Relaxed structures from a DFT study of the aqueous equilibrium [ZrCl2(OH)2(H2O)2] ⇌ [ZrCl2(OH)3(H2O)]⁻ + H⁺

They can include metastable forms and fragments. Learned potentials proposed many of the starting structures.

A dissolved species (2 Cl, 6 H, 4 O and 1 Zr atoms, singlet), relaxed in B3LYP-D4 in a continuum of water:
13
pbc="F F F"
Zr 0.148 -0.674 0.083
Cl 0.611 0.223 2.373
Cl -0.572 -0.542 -2.313
O -0.985 -2.177 0.618
O -1.667 0.781 0.295
O 1.831 -1.632 -0.194
O 1.21 1.32 -0.519
H -1.911 -2.306 0.865
H -2.081 1.165 -0.496
H -1.679 1.476 0.974
H 2.736 -1.422 -0.463
H 1.366 2.024 0.131
H 0.993 1.766 -1.355

A dissolved species (2 Cl, 8 H, 5 O and 1 Zr atoms, singlet), relaxed in B3LYP-D4 in a continuum of water:
16
pbc="F F F"
Zr -0.024 -0.239 -0.12
Cl 0.461 -0.722 2.3
Cl -0.344 1.617 -1.878
O -0.052 -2.753 -0.021
O 1.463 -0.932 -1.258
O -1.322 1.427 1.025
O -1.837 -0.895 -0.641
O 1.622 1.417 0.452
H 1.575 2.232 -0.075
H -2.613 -0.333 -0.79
H 0.635 -3.074 -0.627
H 2.155 -0.39 -1.668
H -0.965 1.775 1.859
H 1.67 1.699 1.381
H -1.528 2.204 0.478
H -0.895 -3.032 -0.418

A dissolved species (2 Cl, 6 H, 4 O and 1 Zr atoms, singlet), relaxed in B3LYP-D4 in a continuum of water:
13
pbc="F F F"
Zr 0.49 0.581 -0.123
Cl 1.611 2.257 1.313
Cl 2.213 -1.222 0.335
O 1.23 1.169 -1.823
O -0.369 -0.378 1.812
O -1.303 1.406 -0.212
O -0.54 -1.219 -1.126
H 1.903 1.125 -2.513
H -0.224 -2.127 -0.983
H -0.046 -1.219 2.175
H -2.13 1.227 0.259
H -1.324 -0.345 1.983
H -1.511 -1.255 -1.097

A dissolved species (2 Cl, 6 H, 4 O and 1 Zr atoms, singlet), relaxed in B3LYP-D4 in a continuum of water:
13
pbc="F F F"
Zr 0.201 -0.719 -0.31
Cl 1.598 -1.136 1.755
Cl 1.932 -1.565 -1.862
O -0.85 0.353 -1.584
O -0.876 -2.349 -0.216
O 1.387 1.288 -0.152
O -1.14 0.296 1.274
H -0.979 1.296 -1.756
H 1.904 1.542 0.629
H -1.617 1.098 1.003
H -1.764 -2.666 -0.427
H 1.022 2.105 -0.528
H -0.818 0.457 2.176

A dissolved species with 12 outer waters (2 Cl, 30 H, 16 O and 1 Zr atoms, singlet), relaxed in B3LYP-D4 in a continuum of water:
49
pbc="F F F"
Zr 1.47 0.534 -0.428
Cl 3.189 1.731 0.92
Cl 2.972 -1.524 -0.568
O 1.889 1.297 -2.167
O 0.667 -0.523 1.485
O -0.027 1.849 -0.024
O -0.044 -0.823 -1.345
H 1.331 1.533 -2.95
H 0.003 -1.817 -1.226
H 0.673 -1.52 1.551
H -0.685 1.669 0.673
H -0.276 -0.257 1.659
H -1.005 -0.579 -1.216
O -2.594 -0.114 -0.953
H -3.277 -0.691 -1.373
H -2.579 0.735 -1.449
O 2.909 -4.13 2.653
H 2.869 -4.418 3.578
H 3.419 -3.277 2.666
O -1.741 2.221 -2.143
H -1.084 2.112 -1.411
H -2.039 3.156 -2.051
O 0.184 4.559 -0.285
H 0.157 3.579 -0.14
H 0.258 4.944 0.601
O -2.157 4.928 -1.672
H -2.881 5.125 -1.058
H -1.343 4.9 -1.109
O -1.846 0.396 1.613
H -2.288 0.14 0.767
H -2.503 0.299 2.318
O 0.124 1.976 -4.129
H -0.63 2.065 -3.492
H -0.109 1.223 -4.693
O 4.135 -1.701 2.493
H 3.521 -1.116 2.998
H 3.906 -1.532 1.559
O 2.226 -0.136 3.785
H 2.546 0.78 3.79
H 1.62 -0.179 3.011
O 0.567 -3.192 1.716
H 1.405 -3.584 2.09
H -0.143 -3.459 2.319
O -0.038 -3.443 -0.936
H 0.213 -3.464 0.02
H 0.695 -3.877 -1.399
O -4.441 -1.769 -2.13
H -5.179 -2.007 -1.546
H -4.039 -2.618 -2.372

A dissolved species with 12 outer waters (2 Cl, 30 H, 16 O and 1 Zr atoms, singlet), relaxed in B3LYP-D4 in a continuum of water:
49
pbc="F F F"
Zr 1.608 1.163 -0.293
Cl 2.36 3.457 0.276
Cl 3.808 -0.012 0.355
O 2.167 1.173 -2.21
O 1.152 0.813 1.877
O -0.309 1.624 -0.565
O 0.889 -0.962 -0.496
H 3.022 0.86 -2.578
H 1.166 -1.683 0.123
H 1.559 0.097 2.432
H -0.975 0.909 -0.698
H 0.178 0.802 2.113
H -0.099 -1.027 -0.622
O -2.096 3.247 2.987
H -3.042 3.38 3.146
H -1.952 3.509 2.041
O 4.735 0.207 -2.767
H 4.734 -0.015 -1.815
H 4.757 -0.652 -3.217
O 1.89 -1.287 3.385
H 2.753 -1.359 3.821
H 1.877 -1.98 2.683
O -1.547 3.838 0.382
H -2.339 3.963 -0.162
H -1.104 3.03 0.01
O -1.701 -0.733 -0.915
H -2.038 -0.673 -1.845
H -2.447 -0.728 -0.268
O -2.188 -0.423 -3.55
H -2.073 -1.294 -3.992
H -1.356 0.074 -3.734
O -3.423 -0.484 1.183
H -3.701 -1.304 1.62
H -2.716 -0.107 1.766
O 1.652 -2.949 1.213
H 0.994 -3.658 1.302
H 2.461 -3.393 0.912
O -1.39 0.642 2.64
H -1.195 0.163 3.481
H -1.68 1.559 2.879
O 0.114 1.056 -4.011
H 0.519 0.915 -4.879
H 0.873 1.077 -3.372
O -0.468 -0.809 4.779
H 0.378 -1.076 4.352
H -0.931 -1.64 4.968
O -1.942 -2.947 -4.732
H -1.717 -2.912 -5.676
H -1.219 -3.454 -4.331

A dissolved species (2 Cl, 5 H, 4 O and 1 Zr atoms, charge -1, singlet), relaxed in B3LYP-D4 in a continuum of water:
12
pbc="F F F"
Zr -0.228 -0.149 -0.387
Cl 2.085 0.144 -1.546
Cl -0.575 2.387 -0.762
O 0.871 0.764 1.491
O -0.951 -0.847 -2.121
O 0.323 -1.857 0.508
O -2.016 -0.095 0.564
H -2.622 0.658 0.523
H 1.627 0.277 1.859
H -0.445 -0.988 -2.933
H 0.792 -1.991 1.342
H 1.138 1.697 1.462

A dissolved species (2 Cl, 3 H, 3 O and 1 Zr atoms, charge -1, singlet), relaxed in B3LYP-D4 in a continuum of water:
9
pbc="F F F"
Zr 0.179 -0.07 0.241
Cl 1.641 -0.667 2.203
Cl -1.306 0.54 -1.748
O 0.544 -1.823 -0.65
O -1.426 0.136 1.415
O 1.302 1.524 -0.205
H -2.335 0.359 1.171
H 0.215 -2.152 -1.497
H 1.187 2.152 -0.931

A dissolved species (2 Cl, 7 H, 5 O and 1 Zr atoms, charge -1, singlet), relaxed in B3LYP-D4 in a continuum of water:
15
pbc="F F F"
Zr -0.508 -0.087 0.201
Cl 0.995 -1.003 2.066
Cl -0.738 -2.687 -0.78
O -2.289 -0.734 0.955
O 1.312 1.663 0.061
O -1.052 1.606 1.194
O 1.512 -0.789 -1.101
O -1.024 0.549 -1.639
H 2.213 1.393 0.304
H -1.899 1.63 1.664
H 1.27 -1.713 -1.308
H -2.562 -1.632 0.71
H -0.606 0.322 -2.481
H 2.319 -0.851 -0.564
H 1.058 2.332 0.718

A dissolved species (2 Cl, 5 H, 4 O and 1 Zr atoms, charge -1, singlet), relaxed in B3LYP-D4 in a continuum of water:
12
pbc="F F F"
Zr 0.053 -0.449 0.147
Cl -1.079 -1.009 -2.13
Cl 2.277 -0.274 -1.166
O -1.692 0.088 0.976
O -0.044 1.771 -0.648
O 0.086 -2.407 0.573
O 1.134 0.139 1.756
H 2.1 0.173 1.77
H -0.274 -3.119 0.027
H -2.166 0.93 0.935
H 0.525 2.015 -1.396
H -0.92 2.142 -0.843

A dissolved species (2 Cl, 5 H, 4 O and 1 Zr atoms, charge -1, singlet), relaxed in B3LYP-D4 in a continuum of water:
12
pbc="F F F"
Zr 0.1 0.409 -0.221
Cl -0.159 1.473 2.14
Cl -2.479 0.516 -0.403
O 0.561 2.221 -0.942
O 1.924 -0.316 0.193
O -0.553 -1.577 0.877
O 0.032 -0.519 -2.022
H 0.626 3.041 -0.433
H 2.173 -1.163 0.588
H 0.005 -1.909 1.6
H -1.468 -1.633 1.197
H -0.763 -0.543 -2.574

A dissolved species (2 Cl, 3 H, 3 O and 1 Zr atoms, charge -1, singlet), relaxed in B3LYP-D4 in a continuum of water:
9
pbc="F F F"
Zr 0.115 -0.122 0.052
Cl 2.597 -0.199 0.63
Cl -2.331 0.298 -0.597
O -0.425 -0.865 1.816
O 0.294 -1.563 -1.306
O 0.382 1.836 -0.329
H 0.432 -1.438 -2.257
H -0.709 -0.353 2.588
H -0.354 2.405 -0.596

A dissolved species (2 Cl, 5 H, 4 O and 1 Zr atoms, charge -1, singlet), relaxed in B3LYP-D4 in a continuum of water:
12
pbc="F F F"
Zr 0.02 -0.5 0.386
Cl 2.285 0.473 1.356
Cl -0.025 -2.316 2.117
O 1.225 -1.409 -0.963
O -0.818 0.971 1.51
O 0.154 1.245 -1.169
O -1.698 -1.066 -0.485
H 2.151 -1.245 -1.183
H -0.371 1.723 1.92
H -2.589 -0.762 -0.263
H -0.559 1.903 -1.125
H 0.224 0.984 -2.101

A dissolved species with 12 outer waters (2 Cl, 29 H, 16 O and 1 Zr atoms, charge -1, singlet), relaxed in B3LYP-D4 in a continuum of water:
48
pbc="F F F"
Zr 0.692 -0.824 0.051
Cl 0.292 -1.22 -2.56
Cl 3.248 -0.645 -0.497
O -1.301 -0.567 0.33
O 0.691 1.392 -0.659
O 0.714 -2.771 0.3
O 1.176 -0.248 1.937
H 2.035 0.166 2.168
H 0.03 -3.472 0.192
H -1.673 0.236 0.775
H 1.265 1.696 -1.421
H -0.207 1.782 -0.846
O -1.748 2.427 -1.172
H -2.227 1.657 -1.57
H -1.815 3.154 -1.809
O -2.355 1.712 1.474
H -1.578 1.902 2.056
H -2.191 2.21 0.648
O 2.133 2.314 -2.7
H 2.875 2.853 -2.387
H 2.549 1.529 -3.132
O -2.118 -3.358 -2.366
H -1.366 -2.738 -2.467
H -2.886 -2.778 -2.246
O 3.58 1.264 2.169
H 3.042 2.031 1.867
H 3.836 0.818 1.342
O -2.816 0.004 -1.884
H -2.279 -0.274 -2.643
H -2.304 -0.326 -1.103
O -0.109 1.95 3.024
H 0.265 1.092 2.706
H 0.459 2.602 2.565
O -1.443 -4.499 0.092
H -1.745 -4.155 -0.78
H -1.886 -3.916 0.749
O 3.106 -0.087 -3.68
H 2.227 -0.515 -3.667
H 3.466 -0.338 -2.807
O 1.742 3.147 1.261
H 1.919 4.011 0.859
H 1.365 2.588 0.542
O -0.295 -1.784 3.755
H -1.034 -2.081 3.185
H 0.265 -1.244 3.154
O -2.324 -2.541 1.864
H -2.017 -1.801 1.272
H -3.254 -2.353 2.058

A dissolved species with 12 outer waters (2 Cl, 29 H, 16 O and 1 Zr atoms, charge -1, singlet), relaxed in B3LYP-D4 in a continuum of water:
48
pbc="F F F"
Zr 1.448 -0.575 -0.184
Cl -0.06 -2.215 -1.664
Cl 3.421 -0.889 -1.832
O -0.204 0.076 0.778
O 0.843 0.942 -1.761
O 1.893 -2.25 0.844
O 2.625 0.664 0.899
H 3.592 0.616 0.905
H 1.944 -3.139 0.465
H -0.392 1.04 0.881
H 0.955 0.803 -2.747
H -0.065 1.358 -1.645
O -1.45 -0.73 3.037
H -2.236 -1.197 2.668
H -0.949 -0.464 2.223
O -1.528 2.106 -1.416
H -2.091 1.321 -1.252
H -1.361 2.456 -0.511
O 1.875 3.276 1.222
H 1.976 3.537 0.279
H 2.166 2.33 1.205
O 2.073 3.51 -1.57
H 2.995 3.467 -1.866
H 1.736 2.594 -1.668
O -1.38 -3.913 0.893
H -0.785 -3.673 1.644
H -0.98 -3.466 0.122
O -3.421 -2.12 1.587
H -2.778 -2.83 1.35
H -3.325 -1.485 0.845
O 1.1 0.645 -4.393
H 0.253 0.81 -4.834
H 1.276 -0.319 -4.518
O 0.263 -2.989 2.953
H 0.908 -2.661 2.282
H -0.306 -2.211 3.14
O -2.607 -0.369 -0.489
H -2.392 -1.002 -1.194
H -1.748 -0.273 -0.004
O -0.807 2.766 1.166
H 0.137 3.033 1.3
H -1.201 2.584 2.052
O 1.745 -2.041 -4.341
H 1.039 -2.306 -3.718
H 2.485 -1.838 -3.735
O -1.937 1.944 3.562
H -2.89 2.112 3.596
H -1.852 0.965 3.443
